Relaxed surfaces of TaMoN (P4/nmm)

Miller indices refer to the conventional cell with roughly a = 3.1 Å, c = 7.8 Å. A slab's termination, or an adsorbate's site, needn't be the most stable one. Unless it was free, the lattice is the bulk crystal's, which may come from another functional.

A (001) slab with OH added as an adsorbate (HMo16N16OTa16), relaxed in r2SCAN with the first 24 atoms held:
50
Lattice="6.1545 0 0 0 6.1545 0 0 0 28.6017" pbc="T T F"
N 0.769 0.769 6.194
N 3.847 0.769 6.194
N 0.769 3.847 6.194
N 3.847 3.847 6.194
Ta 2.308 2.308 6.585
Ta 5.385 2.308 6.585
Ta 2.308 5.385 6.585
Ta 5.385 5.385 6.585
Mo 0.769 0.769 8.395
Mo 3.847 0.769 8.395
Mo 0.769 3.847 8.395
Mo 3.847 3.847 8.395
Mo 2.308 2.308 9.906
Mo 5.385 2.308 9.906
Mo 2.308 5.385 9.906
Mo 5.385 5.385 9.906
Ta 0.769 0.769 11.749
Ta 3.847 0.769 11.749
Ta 0.769 3.847 11.749
Ta 3.847 3.847 11.749
N 2.308 2.308 12.089
N 5.385 2.308 12.089
N 2.308 5.385 12.089
N 5.385 5.385 12.089
N 0.769 0.769 14.01
N 3.847 0.769 14.012
N 0.769 3.847 14.012
N 3.847 3.847 14.015
Ta 2.309 2.309 14.353
Ta 5.383 2.31 14.354
Ta 2.31 5.383 14.354
Ta 5.384 5.384 14.353
Mo 0.77 0.769 16.199
Mo 3.846 0.768 16.206
Mo 0.77 3.848 16.206
Mo 3.846 3.847 16.21
Mo 2.307 2.306 17.679
Mo 5.393 2.301 17.682
Mo 2.3 5.394 17.695
Mo 5.387 5.386 17.678
Ta 3.854 0.771 19.502
Ta 0.768 3.84 19.502
Ta 3.848 3.846 19.518
Ta 0.771 0.768 19.771
N 5.361 5.356 19.849
N 2.337 2.333 19.85
N 5.362 2.332 19.858
N 2.331 5.363 19.882
O 0.712 0.829 21.749
H 1.295 0.255 22.248
